Relaxed structures from a DFT study of the reaction O-Ti(NMe2)3* + H2O → O-Ti(NMe2)2(OH)* + HNMe2 (co-reactant's ligand exchange; following O-H* + Ti(NMe2)4 → O-Ti(NMe2)3* + HNMe2; the grafted Ti is bonded to one O of the surface) on hydroxylated anatase TiO2(001), with 4.7 terminal OH per nm²

They can include metastable forms and reference structures, such as a clean host or a free molecule. Learned potentials proposed many of the starting structures, and made any amorphous part.

A slab (C6H31N3O79Ti37), relaxed in r2SCAN+rVV10 with the first 63 atoms held:
156
Lattice="11.3252 0 0 0 11.3252 0 0 0 30" pbc="T T F"
H 8.209 0.358 6
H 1.219 0.565 6.51
H 5.074 3.08 6.616
O 7.602 0.597 6.709
H 11.316 2.146 6.725
O 0.296 0.587 6.818
O 3.492 0.589 6.821
H 3.692 1.567 6.768
H 7.426 2.144 6.76
O 11.254 3.138 6.788
O 4.137 3.077 6.883
O 7.269 3.125 6.881
O 0.017 5.879 7.621
O 3.733 5.895 7.627
O 7.56 5.909 7.598
O 11.28 9.149 7.622
O 3.805 9.166 7.598
O 7.571 9.197 7.658
Ti 11.31 4.165 8.206
Ti 3.755 10.856 8.22
Ti 7.536 10.867 8.233
Ti 3.772 4.221 8.28
Ti 7.527 4.213 8.252
Ti 11.322 10.812 8.269
Ti -0.001 7.499 8.414
Ti 3.772 7.538 8.405
Ti 7.549 7.511 8.417
O 9.453 11.131 8.65
O 5.666 11.151 8.643
O 1.91 3.917 8.657
O 9.411 4.004 8.693
O 5.644 4.198 8.778
O 5.663 7.532 8.775
O 9.434 7.519 8.785
O 1.884 7.566 8.78
O 1.871 10.9 8.752
O 3.765 3.738 10.233
O 7.541 3.722 10.218
O 11.323 3.737 10.187
O 7.551 11.246 10.197
O 11.315 11.25 10.237
O 3.781 11.277 10.204
O 3.774 7.502 10.328
O 7.546 7.479 10.333
O 11.324 7.494 10.337
Ti 1.874 3.714 10.639
Ti 9.431 3.734 10.633
Ti 5.655 11.305 10.639
Ti 9.438 11.298 10.65
Ti 5.659 3.75 10.664
Ti 1.887 7.501 10.727
Ti 5.658 7.518 10.728
Ti 9.437 7.51 10.728
Ti 1.89 11.271 10.658
O 1.876 1.839 11.058
O 5.665 1.846 11.06
O 9.434 1.844 11.06
O 1.883 5.615 11.093
O 5.657 5.632 11.125
O 9.435 5.617 11.103
O 1.894 9.389 11.119
O 5.66 9.404 11.093
O 9.427 9.398 11.096
O 5.631 11.302 12.628
O 9.443 11.283 12.611
O 1.877 3.719 12.67
O 5.664 3.723 12.692
O 9.43 3.717 12.685
O 1.884 7.506 12.681
O 5.653 7.523 12.693
O 9.431 7.51 12.69
O 1.902 11.291 12.653
Ti 1.891 9.41 13.041
Ti 5.637 9.422 13.028
Ti 9.438 9.405 13.024
Ti 9.448 1.841 13.066
Ti 1.891 1.863 13.091
Ti 5.651 1.858 13.102
Ti 1.891 5.61 13.124
Ti 5.638 5.609 13.131
Ti 9.439 5.59 13.121
O 3.766 9.385 13.442
O 7.541 9.424 13.411
O 11.322 9.392 13.429
O 0.009 1.806 13.5
O 7.546 1.795 13.508
O 3.77 5.575 13.546
O 3.768 1.827 13.564
O 7.546 5.606 13.556
O 11.311 5.588 13.565
O 9.45 1.498 14.976
O 1.87 6.007 15.028
O 1.881 9.455 14.996
O 5.657 9.503 14.975
O 9.426 9.472 14.977
O 1.857 1.724 15.092
O 5.684 1.686 15.079
O 5.674 5.922 15.074
O 9.419 5.884 15.078
Ti 7.538 9.448 15.315
Ti 11.321 9.426 15.348
Ti 3.767 9.466 15.378
Ti 0.006 1.41 15.474
Ti 7.569 1.4 15.454
Ti 3.772 1.493 15.545
Ti 0.001 6.107 15.537
Ti 7.538 6.104 15.503
Ti 3.752 6.141 15.556
O 7.517 7.8 16.09
O 0.013 11.078 16.141
O 11.28 7.816 16.162
O 3.805 7.883 16.21
O 3.769 11.134 16.166
O 7.532 11.078 16.15
H 7.886 3.479 16.822
O 7.851 2.495 16.891
O 10.982 2.538 16.898
O 3.777 2.623 16.936
H 3.619 3.641 16.866
O 3.724 5.099 16.894
H 11.324 4.104 17.02
O 0.05 5.097 16.983
H 10.038 2.518 17.137
O 7.576 5.117 17.056
H 5.032 3.107 17.949
H 9.08 7.28 17.854
H 6.525 2.706 18.035
H 4.605 5.496 18.315
H 5.526 7.686 18.264
O 5.858 3.282 18.471
Ti 7.096 5.053 18.825
C 8.903 7.525 18.897
H 8.512 8.552 18.949
C 4.997 7.304 19.135
H 3.948 7.604 19.063
N 5.102 5.831 19.17
H 9.911 4.854 19.376
H 9.871 7.514 19.419
H 10.105 3.104 19.483
N 7.995 6.58 19.51
H 8.132 1.672 19.833
N 8.14 3.789 19.822
C 9.58 3.967 19.915
H 5.44 7.724 20.037
H 4.422 4.187 20.3
C 4.366 5.274 20.319
H 3.315 5.575 20.277
C 7.753 2.524 20.418
H 6.672 2.429 20.489
C 7.905 6.771 20.941
H 9.903 4.046 20.964
H 4.8 5.645 21.249
H 7.516 7.768 21.192
H 8.178 2.44 21.427
H 7.246 6.027 21.4
H 8.892 6.674 21.414

A slab (C6H31N3O79Ti37), relaxed in r2SCAN+rVV10 with the first 63 atoms held:
156
Lattice="11.3252 0 0 0 11.3252 0 0 0 30" pbc="T T F"
H 8.209 0.358 6
H 1.219 0.565 6.51
H 5.074 3.08 6.616
O 7.602 0.597 6.709
H 11.316 2.146 6.725
O 0.296 0.587 6.818
O 3.492 0.589 6.821
H 3.692 1.567 6.768
H 7.426 2.144 6.76
O 11.254 3.138 6.788
O 4.137 3.077 6.883
O 7.269 3.125 6.881
O 0.017 5.879 7.621
O 3.733 5.895 7.627
O 7.56 5.909 7.598
O 11.28 9.149 7.622
O 3.805 9.166 7.598
O 7.571 9.197 7.658
Ti 11.31 4.165 8.206
Ti 3.755 10.856 8.22
Ti 7.536 10.867 8.233
Ti 3.772 4.221 8.28
Ti 7.527 4.213 8.252
Ti 11.322 10.812 8.269
Ti -0.001 7.499 8.414
Ti 3.772 7.538 8.405
Ti 7.549 7.511 8.417
O 9.453 11.131 8.65
O 5.666 11.151 8.643
O 1.91 3.917 8.657
O 9.411 4.004 8.693
O 5.644 4.198 8.778
O 5.663 7.532 8.775
O 9.434 7.519 8.785
O 1.884 7.566 8.78
O 1.871 10.9 8.752
O 3.765 3.738 10.233
O 7.541 3.722 10.218
O 11.323 3.737 10.187
O 7.551 11.246 10.197
O 11.315 11.25 10.237
O 3.781 11.277 10.204
O 3.774 7.502 10.328
O 7.546 7.479 10.333
O 11.324 7.494 10.337
Ti 1.874 3.714 10.639
Ti 9.431 3.734 10.633
Ti 5.655 11.305 10.639
Ti 9.438 11.298 10.65
Ti 5.659 3.75 10.664
Ti 1.887 7.501 10.727
Ti 5.658 7.518 10.728
Ti 9.437 7.51 10.728
Ti 1.89 11.271 10.658
O 1.876 1.839 11.058
O 5.665 1.846 11.06
O 9.434 1.844 11.06
O 1.883 5.615 11.093
O 5.657 5.632 11.125
O 9.435 5.617 11.103
O 1.894 9.389 11.119
O 5.66 9.404 11.093
O 9.427 9.398 11.096
O 1.882 11.288 12.647
O 5.629 11.291 12.613
O 9.456 11.294 12.628
O 1.885 3.727 12.675
O 5.672 3.729 12.69
O 9.408 3.726 12.682
O 1.875 7.512 12.666
O 5.664 7.516 12.702
O 9.437 7.506 12.696
Ti 1.877 9.411 13.04
Ti 5.646 9.415 13.024
Ti 9.452 9.414 13.026
Ti 5.636 1.839 13.083
Ti 1.883 1.854 13.098
Ti 9.436 1.856 13.097
Ti 1.868 5.612 13.099
Ti 5.668 5.592 13.124
Ti 9.444 5.592 13.136
O 0.001 9.401 13.44
O 3.765 9.409 13.435
O 7.547 9.446 13.399
O 3.762 1.849 13.522
O 7.54 1.796 13.507
O 11.315 1.839 13.537
O 3.787 5.623 13.546
O 11.319 5.575 13.547
O 7.539 5.63 13.587
O 5.652 1.526 14.998
O 1.881 1.604 15.04
O 1.904 6.098 14.98
O 1.883 9.406 15.003
O 9.43 9.442 14.971
O 5.664 9.458 14.97
O 9.416 1.63 15.054
O 9.431 5.827 15.112
O 5.647 5.741 15.155
Ti 7.548 9.432 15.3
Ti 3.769 9.425 15.356
Ti 11.322 9.432 15.376
Ti 3.768 1.407 15.516
Ti 7.524 1.383 15.452
Ti 11.323 1.441 15.509
Ti 0.03 6.115 15.55
Ti 3.769 6.104 15.489
Ti 7.557 6.056 15.562
O 3.846 7.777 16.142
O 7.543 7.765 16.062
O 7.567 11.049 16.138
O 11.267 7.838 16.214
O 3.763 11.04 16.171
O 11.302 11.084 16.164
H 0.24 3.592 16.816
O 3.838 2.481 16.907
O 7.376 2.472 16.895
O 0.022 2.593 16.886
H 7.128 3.416 16.881
O 3.339 5.002 16.914
O 0.304 5.071 16.884
H 3.694 3.468 16.961
H 2.373 4.996 17.076
O 7.583 5.181 17.167
H 10.145 3.014 17.939
H 8.632 2.676 17.975
H 7.669 7.797 18.275
H 10.737 5.256 18.45
H 10.03 7.517 18.375
O 9.323 3.183 18.47
Ti 8.14 4.958 18.908
H 5.248 2.952 18.965
H 5.4 4.714 18.992
H 6.2 8.041 19.216
N 10.193 5.607 19.257
C 10.421 7.063 19.284
H 0.167 7.276 19.333
C 7.262 7.764 19.284
C 5.629 3.801 19.545
N 7.059 3.672 19.773
H 7.121 1.569 19.859
N 7.401 6.444 19.868
H 7.763 8.534 19.888
H 9.92 7.491 20.151
H 10.637 3.897 20.406
C 7.393 2.447 20.462
H 5.084 3.838 20.5
C 10.706 4.98 20.487
H 8.46 2.394 20.674
H 0.424 5.259 20.657
C 6.885 6.425 21.219
H 5.839 6.764 21.243
H 10.113 5.32 21.339
H 6.843 2.38 21.411
H 6.934 5.419 21.635
H 7.453 7.103 21.873

A slab (C4H24N2O79Ti37), relaxed in r2SCAN+rVV10 with the first 63 atoms held:
146
Lattice="11.3252 0 0 0 11.3252 0 0 0 30" pbc="T T F"
H 8.209 0.358 6
H 1.219 0.565 6.51
H 5.074 3.08 6.616
O 7.602 0.597 6.709
H 11.316 2.146 6.725
O 0.296 0.587 6.818
O 3.492 0.589 6.821
H 3.692 1.567 6.768
H 7.426 2.144 6.76
O 11.254 3.138 6.788
O 4.137 3.077 6.883
O 7.269 3.125 6.881
O 0.017 5.879 7.621
O 3.733 5.895 7.627
O 7.56 5.909 7.598
O 11.28 9.149 7.622
O 3.805 9.166 7.598
O 7.571 9.197 7.658
Ti 11.31 4.165 8.206
Ti 3.755 10.856 8.22
Ti 7.536 10.867 8.233
Ti 3.772 4.221 8.28
Ti 7.527 4.213 8.252
Ti 11.322 10.812 8.269
Ti -0.001 7.499 8.414
Ti 3.772 7.538 8.405
Ti 7.549 7.511 8.417
O 9.453 11.131 8.65
O 5.666 11.151 8.643
O 1.91 3.917 8.657
O 9.411 4.004 8.693
O 5.644 4.198 8.778
O 5.663 7.532 8.775
O 9.434 7.519 8.785
O 1.884 7.566 8.78
O 1.871 10.9 8.752
O 3.765 3.738 10.233
O 7.541 3.722 10.218
O 11.323 3.737 10.187
O 7.551 11.246 10.197
O 11.315 11.25 10.237
O 3.781 11.277 10.204
O 3.774 7.502 10.328
O 7.546 7.479 10.333
O 11.324 7.494 10.337
Ti 1.874 3.714 10.639
Ti 9.431 3.734 10.633
Ti 5.655 11.305 10.639
Ti 9.438 11.298 10.65
Ti 5.659 3.75 10.664
Ti 1.887 7.501 10.727
Ti 5.658 7.518 10.728
Ti 9.437 7.51 10.728
Ti 1.89 11.271 10.658
O 1.876 1.839 11.058
O 5.665 1.846 11.06
O 9.434 1.844 11.06
O 1.883 5.615 11.093
O 5.657 5.632 11.125
O 9.435 5.617 11.103
O 1.894 9.389 11.119
O 5.66 9.404 11.093
O 9.427 9.398 11.096
O 5.648 11.303 12.633
O 9.43 11.282 12.604
O 1.875 3.722 12.67
O 5.646 3.73 12.693
O 9.448 3.718 12.685
O 1.885 7.499 12.694
O 5.677 7.534 12.667
O 9.423 7.505 12.698
O 1.892 11.29 12.652
Ti 1.883 9.407 13.039
Ti 5.665 9.425 13.028
Ti 9.432 9.402 13.03
Ti 9.433 1.832 13.072
Ti 1.883 1.854 13.094
Ti 5.642 1.863 13.105
Ti 1.88 5.596 13.126
Ti 5.674 5.623 13.106
Ti 9.435 5.58 13.137
O 3.776 9.401 13.426
O 7.547 9.435 13.433
O 11.32 9.403 13.426
O -0.001 1.82 13.51
O 3.758 1.829 13.548
O 7.536 1.84 13.521
O 3.775 5.608 13.544
O 7.551 5.583 13.556
O 11.323 5.615 13.583
O 9.439 1.391 14.958
O 5.663 6.109 14.984
O 1.886 9.43 14.983
O 5.66 9.414 14.985
O 9.436 9.465 14.981
O 1.856 1.675 15.086
O 5.655 1.658 15.076
O 1.914 5.841 15.086
O 9.418 5.809 15.111
Ti 3.773 9.424 15.339
Ti 11.32 9.406 15.349
Ti 7.55 9.44 15.357
Ti 3.756 1.429 15.537
Ti 7.554 1.41 15.47
Ti 11.307 1.38 15.472
Ti 3.792 6.12 15.487
Ti 7.534 6.112 15.533
Ti 0.002 6.059 15.567
O 3.74 7.795 16.147
O 11.318 7.776 16.136
O 3.781 11.068 16.136
O 7.597 7.806 16.156
O 0.034 11.047 16.152
O 7.509 11.067 16.17
O 10.91 2.537 16.846
O 7.855 2.578 16.795
H 7.61 3.541 16.825
H 3.783 4.071 16.859
O 4.097 5.019 16.906
O 3.726 2.495 16.972
H 9.951 2.584 17.025
O 0.058 5.074 17.027
O 7.176 5.091 16.956
H 11.314 4.083 17.055
H 4.339 2.667 17.768
H 5.268 8.703 18.154
Ti 5.942 5.149 18.437
H 3.118 7.43 18.649
H 6.798 7.93 18.604
O 5.167 3.442 18.801
N 5.092 6.751 18.923
C 5.748 8.038 18.885
H 8.073 3.38 18.971
C 3.707 6.815 19.34
H 3.264 5.819 19.361
H 5.575 2.925 19.501
H 9.26 4.578 19.498
C 8.289 4.124 19.739
N 7.243 5.129 19.817
H 5.701 8.53 19.866
H 3.626 7.253 20.344
H 8.394 3.597 20.697
C 7.442 6.008 20.945
H 8.388 6.56 20.856
H 6.626 6.722 21.025
H 7.491 5.435 21.882

A slab (C4H24N2O79Ti37), relaxed in r2SCAN+rVV10 with the first 63 atoms held:
146
Lattice="11.3252 0 0 0 11.3252 0 0 0 30" pbc="T T F"
H 8.209 0.358 6
H 1.219 0.565 6.51
H 5.074 3.08 6.616
O 7.602 0.597 6.709
H 11.316 2.146 6.725
O 0.296 0.587 6.818
O 3.492 0.589 6.821
H 3.692 1.567 6.768
H 7.426 2.144 6.76
O 11.254 3.138 6.788
O 4.137 3.077 6.883
O 7.269 3.125 6.881
O 0.017 5.879 7.621
O 3.733 5.895 7.627
O 7.56 5.909 7.598
O 11.28 9.149 7.622
O 3.805 9.166 7.598
O 7.571 9.197 7.658
Ti 11.31 4.165 8.206
Ti 3.755 10.856 8.22
Ti 7.536 10.867 8.233
Ti 3.772 4.221 8.28
Ti 7.527 4.213 8.252
Ti 11.322 10.812 8.269
Ti -0.001 7.499 8.414
Ti 3.772 7.538 8.405
Ti 7.549 7.511 8.417
O 9.453 11.131 8.65
O 5.666 11.151 8.643
O 1.91 3.917 8.657
O 9.411 4.004 8.693
O 5.644 4.198 8.778
O 5.663 7.532 8.775
O 9.434 7.519 8.785
O 1.884 7.566 8.78
O 1.871 10.9 8.752
O 3.765 3.738 10.233
O 7.541 3.722 10.218
O 11.323 3.737 10.187
O 7.551 11.246 10.197
O 11.315 11.25 10.237
O 3.781 11.277 10.204
O 3.774 7.502 10.328
O 7.546 7.479 10.333
O 11.324 7.494 10.337
Ti 1.874 3.714 10.639
Ti 9.431 3.734 10.633
Ti 5.655 11.305 10.639
Ti 9.438 11.298 10.65
Ti 5.659 3.75 10.664
Ti 1.887 7.501 10.727
Ti 5.658 7.518 10.728
Ti 9.437 7.51 10.728
Ti 1.89 11.271 10.658
O 1.876 1.839 11.058
O 5.665 1.846 11.06
O 9.434 1.844 11.06
O 1.883 5.615 11.093
O 5.657 5.632 11.125
O 9.435 5.617 11.103
O 1.894 9.389 11.119
O 5.66 9.404 11.093
O 9.427 9.398 11.096
O 5.656 11.299 12.627
O 9.429 11.284 12.607
O 1.888 3.727 12.671
O 5.643 3.73 12.691
O 9.438 3.723 12.684
O 1.879 7.508 12.681
O 5.667 7.521 12.695
O 9.427 7.509 12.693
O 1.892 11.294 12.655
Ti 1.886 9.414 13.037
Ti 5.663 9.419 13.03
Ti 9.431 9.406 13.028
Ti 5.66 1.847 13.109
Ti 9.429 1.836 13.076
Ti 1.893 1.86 13.102
Ti 1.88 5.607 13.105
Ti 5.661 5.597 13.117
Ti 9.432 5.583 13.124
O 3.773 9.427 13.427
O 7.547 9.438 13.427
O 11.32 9.421 13.427
O 0.002 1.828 13.507
O 7.547 1.848 13.52
O 3.772 5.645 13.537
O 3.766 1.832 13.555
O 7.537 5.612 13.557
O 11.322 5.619 13.551
O 9.444 1.417 14.968
O 5.677 1.598 15.049
O 1.891 5.923 15.043
O 1.884 9.384 14.987
O 5.66 9.422 14.98
O 9.436 9.436 14.981
O 1.856 1.698 15.086
O 5.632 5.799 15.111
O 9.442 5.81 15.085
Ti 3.772 9.431 15.343
Ti 11.32 9.412 15.344
Ti 7.548 9.413 15.35
Ti 3.779 1.435 15.54
Ti 7.561 1.38 15.495
Ti 11.319 1.396 15.462
Ti 7.544 6.05 15.54
Ti 0.003 6.08 15.528
Ti 3.775 6.099 15.5
O 3.789 7.772 16.123
O 7.561 7.752 16.103
O 11.295 7.767 16.131
O 0.037 11.055 16.13
O 3.751 11.054 16.143
O 7.532 11.028 16.175
O 10.947 2.569 16.842
O 7.803 2.48 16.866
H 7.653 3.466 16.937
O 3.832 2.473 16.954
H 3.79 3.466 17.021
H 0.019 4.097 17.017
O 3.544 5.036 17.003
O 7.549 5.034 16.996
O 0.145 5.089 17.028
H 10.004 2.557 17.087
H 2.644 5.094 17.363
H 10.33 5.677 18.43
H 6.712 8.96 18.43
H 5.453 4.101 18.792
Ti 7.83 5.524 18.833
H 8.324 8.338 18.833
H 4.73 7.543 18.904
H 6.05 2.455 18.987
O 9.579 5.866 19.021
N 6.739 7.017 19.249
C 7.281 8.359 19.154
C 6.003 3.439 19.47
C 5.349 7.024 19.649
N 7.337 3.95 19.723
H 4.965 6.01 19.757
H 8.294 2.086 19.888
H 7.227 8.873 20.123
C 8.18 3.025 20.447
H 5.422 3.349 20.397
H 9.167 3.458 20.607
H 5.217 7.54 20.61
H 7.747 2.78 21.425

A slab (C4H24N2O79Ti37), relaxed in r2SCAN+rVV10 with the first 63 atoms held:
146
Lattice="11.3252 0 0 0 11.3252 0 0 0 30" pbc="T T F"
H 8.209 0.358 6
H 1.219 0.565 6.51
H 5.074 3.08 6.616
O 7.602 0.597 6.709
H 11.316 2.146 6.725
O 0.296 0.587 6.818
O 3.492 0.589 6.821
H 3.692 1.567 6.768
H 7.426 2.144 6.76
O 11.254 3.138 6.788
O 4.137 3.077 6.883
O 7.269 3.125 6.881
O 0.017 5.879 7.621
O 3.733 5.895 7.627
O 7.56 5.909 7.598
O 11.28 9.149 7.622
O 3.805 9.166 7.598
O 7.571 9.197 7.658
Ti 11.31 4.165 8.206
Ti 3.755 10.856 8.22
Ti 7.536 10.867 8.233
Ti 3.772 4.221 8.28
Ti 7.527 4.213 8.252
Ti 11.322 10.812 8.269
Ti -0.001 7.499 8.414
Ti 3.772 7.538 8.405
Ti 7.549 7.511 8.417
O 9.453 11.131 8.65
O 5.666 11.151 8.643
O 1.91 3.917 8.657
O 9.411 4.004 8.693
O 5.644 4.198 8.778
O 5.663 7.532 8.775
O 9.434 7.519 8.785
O 1.884 7.566 8.78
O 1.871 10.9 8.752
O 3.765 3.738 10.233
O 7.541 3.722 10.218
O 11.323 3.737 10.187
O 7.551 11.246 10.197
O 11.315 11.25 10.237
O 3.781 11.277 10.204
O 3.774 7.502 10.328
O 7.546 7.479 10.333
O 11.324 7.494 10.337
Ti 1.874 3.714 10.639
Ti 9.431 3.734 10.633
Ti 5.655 11.305 10.639
Ti 9.438 11.298 10.65
Ti 5.659 3.75 10.664
Ti 1.887 7.501 10.727
Ti 5.658 7.518 10.728
Ti 9.437 7.51 10.728
Ti 1.89 11.271 10.658
O 1.876 1.839 11.058
O 5.665 1.846 11.06
O 9.434 1.844 11.06
O 1.883 5.615 11.093
O 5.657 5.632 11.125
O 9.435 5.617 11.103
O 1.894 9.389 11.119
O 5.66 9.404 11.093
O 9.427 9.398 11.096
O 5.656 11.301 12.626
O 9.43 11.282 12.607
O 1.889 3.728 12.671
O 5.646 3.73 12.691
O 9.435 3.724 12.684
O 1.872 7.509 12.677
O 5.671 7.521 12.697
O 9.429 7.506 12.694
O 1.891 11.294 12.656
Ti 1.882 9.414 13.038
Ti 5.662 9.42 13.029
Ti 9.431 9.404 13.03
Ti 5.662 1.847 13.11
Ti 9.43 1.834 13.076
Ti 1.893 1.86 13.103
Ti 1.874 5.609 13.1
Ti 5.663 5.597 13.119
Ti 9.432 5.583 13.125
O 3.771 9.426 13.423
O 7.548 9.439 13.426
O 11.319 9.419 13.43
O 0.002 1.827 13.506
O 7.547 1.849 13.521
O 3.773 5.652 13.528
O 3.766 1.835 13.557
O 7.539 5.615 13.566
O 11.319 5.61 13.555
O 9.445 1.403 14.963
O 1.896 5.953 15.025
O 1.885 9.377 14.987
O 5.658 9.445 14.974
O 9.433 9.416 14.985
O 5.679 1.599 15.051
O 1.855 1.7 15.088
O 5.626 5.778 15.118
O 9.441 5.804 15.098
Ti 3.772 9.439 15.339
Ti 7.545 9.413 15.349
Ti 11.32 9.397 15.349
Ti 3.78 1.444 15.54
Ti 7.563 1.379 15.496
Ti 11.318 1.383 15.46
Ti 7.553 6.045 15.548
Ti 0.006 6.068 15.536
Ti 3.771 6.108 15.483
O 3.812 7.774 16.106
O 7.517 7.751 16.1
O 11.301 7.763 16.149
O 0.037 11.042 16.132
O 3.743 11.063 16.137
O 7.537 11.026 16.177
O 10.932 2.545 16.843
O 7.825 2.479 16.864
H 7.667 3.463 16.947
O 3.837 2.486 16.954
H 3.77 3.472 17.035
H 0.045 4.056 16.992
O 0.221 5.041 16.98
O 7.524 5.027 17.007
O 3.465 5.059 17.013
H 9.981 2.555 17.061
H 2.522 5.057 17.257
H 4.615 5.514 18.412
H 9.908 7.882 18.546
H 7.779 9.056 18.503
Ti 7.131 5.497 18.825
O 5.366 5.733 18.991
H 9.718 4.209 19.077
H 6.325 8.251 19.131
H 10.015 6.266 19.241
N 8.076 7.09 19.204
H 9.206 2.536 19.333
C 9.51 7.228 19.334
C 7.4 8.369 19.274
C 9.123 3.558 19.725
N 7.738 3.974 19.755
H 6.92 2.042 19.905
H 7.569 8.848 20.248
H 9.783 7.664 20.304
C 6.878 3.013 20.416
H 5.845 3.359 20.413
H 9.576 3.574 20.725
H 7.19 2.861 21.458

A slab (C4H24N2O79Ti37), relaxed in r2SCAN+rVV10 with the first 63 atoms held:
146
Lattice="11.3252 0 0 0 11.3252 0 0 0 30" pbc="T T F"
H 8.209 0.358 6
H 1.219 0.565 6.51
H 5.074 3.08 6.616
O 7.602 0.597 6.709
H 11.316 2.146 6.725
O 0.296 0.587 6.818
O 3.492 0.589 6.821
H 3.692 1.567 6.768
H 7.426 2.144 6.76
O 11.254 3.138 6.788
O 4.137 3.077 6.883
O 7.269 3.125 6.881
O 0.017 5.879 7.621
O 3.733 5.895 7.627
O 7.56 5.909 7.598
O 11.28 9.149 7.622
O 3.805 9.166 7.598
O 7.571 9.197 7.658
Ti 11.31 4.165 8.206
Ti 3.755 10.856 8.22
Ti 7.536 10.867 8.233
Ti 3.772 4.221 8.28
Ti 7.527 4.213 8.252
Ti 11.322 10.812 8.269
Ti -0.001 7.499 8.414
Ti 3.772 7.538 8.405
Ti 7.549 7.511 8.417
O 9.453 11.131 8.65
O 5.666 11.151 8.643
O 1.91 3.917 8.657
O 9.411 4.004 8.693
O 5.644 4.198 8.778
O 5.663 7.532 8.775
O 9.434 7.519 8.785
O 1.884 7.566 8.78
O 1.871 10.9 8.752
O 3.765 3.738 10.233
O 7.541 3.722 10.218
O 11.323 3.737 10.187
O 7.551 11.246 10.197
O 11.315 11.25 10.237
O 3.781 11.277 10.204
O 3.774 7.502 10.328
O 7.546 7.479 10.333
O 11.324 7.494 10.337
Ti 1.874 3.714 10.639
Ti 9.431 3.734 10.633
Ti 5.655 11.305 10.639
Ti 9.438 11.298 10.65
Ti 5.659 3.75 10.664
Ti 1.887 7.501 10.727
Ti 5.658 7.518 10.728
Ti 9.437 7.51 10.728
Ti 1.89 11.271 10.658
O 1.876 1.839 11.058
O 5.665 1.846 11.06
O 9.434 1.844 11.06
O 1.883 5.615 11.093
O 5.657 5.632 11.125
O 9.435 5.617 11.103
O 1.894 9.389 11.119
O 5.66 9.404 11.093
O 9.427 9.398 11.096
O 5.64 11.286 12.601
O 9.443 11.295 12.634
O 1.87 3.724 12.674
O 5.666 3.722 12.694
O 9.431 3.723 12.68
O 1.881 7.513 12.666
O 5.662 7.517 12.702
O 9.427 7.506 12.692
O 1.887 11.295 12.657
Ti 1.881 9.414 13.041
Ti 5.655 9.41 13.031
Ti 9.431 9.412 13.03
Ti 5.655 1.828 13.075
Ti 1.88 1.862 13.104
Ti 9.436 1.861 13.093
Ti 1.878 5.616 13.094
Ti 5.678 5.589 13.127
Ti 9.418 5.597 13.134
O 3.768 9.41 13.437
O 7.543 9.42 13.418
O 11.321 9.394 13.431
O 3.764 1.846 13.53
O 7.551 1.809 13.501
O 11.317 1.815 13.542
O 3.778 5.617 13.532
O 11.317 5.601 13.549
O 7.541 5.609 13.571
O 5.669 1.404 14.963
O 1.894 6.085 14.975
O 1.88 9.409 14.997
O 9.431 9.426 14.972
O 5.658 9.487 14.978
O 1.887 1.702 15.093
O 9.407 1.672 15.082
O 5.633 5.789 15.127
O 9.443 5.84 15.098
Ti 7.544 9.413 15.343
Ti 3.771 9.437 15.357
Ti 11.316 9.41 15.352
Ti 0.003 1.428 15.518
Ti 3.789 1.417 15.497
Ti 7.544 1.378 15.463
Ti 0.013 6.101 15.504
Ti 3.768 6.115 15.471
Ti 7.549 6.058 15.6
O 3.824 7.788 16.128
O 7.523 7.793 16.128
O 11.306 11.071 16.123
O 11.285 7.789 16.163
O 3.729 11.067 16.167
O 7.596 11.054 16.154
O 4.126 2.536 16.851
O 7.128 2.532 16.852
O 11.231 2.524 16.946
H 6.154 2.614 16.937
H 3.845 3.498 16.908
H 0.187 4.018 16.916
O 0.32 5.02 16.886
O 3.368 4.977 16.874
H 2.413 4.969 17.083
O 7.573 5.15 17.081
H 10.407 2.528 17.557
H 9.862 5.768 18.412
Ti 7.783 3.923 18.504
O 9.283 2.725 18.555
H 5.131 1.556 19.237
H 4.203 3.859 19.205
H 9.804 2.888 19.348
H 5.32 5.228 19.315
H 9.111 7.095 19.31
N 6.234 3.341 19.393
C 9.463 6.057 19.386
H 6.869 1.348 19.521
C 5.121 4.219 19.682
C 6.002 1.961 19.77
N 8.393 5.169 19.804
H 10.297 6.035 20.101
H 5.812 1.875 20.848
H 4.937 4.278 20.764
C 7.924 5.477 21.132
H 7.501 6.491 21.183
H 7.161 4.765 21.443
H 8.748 5.437 21.859
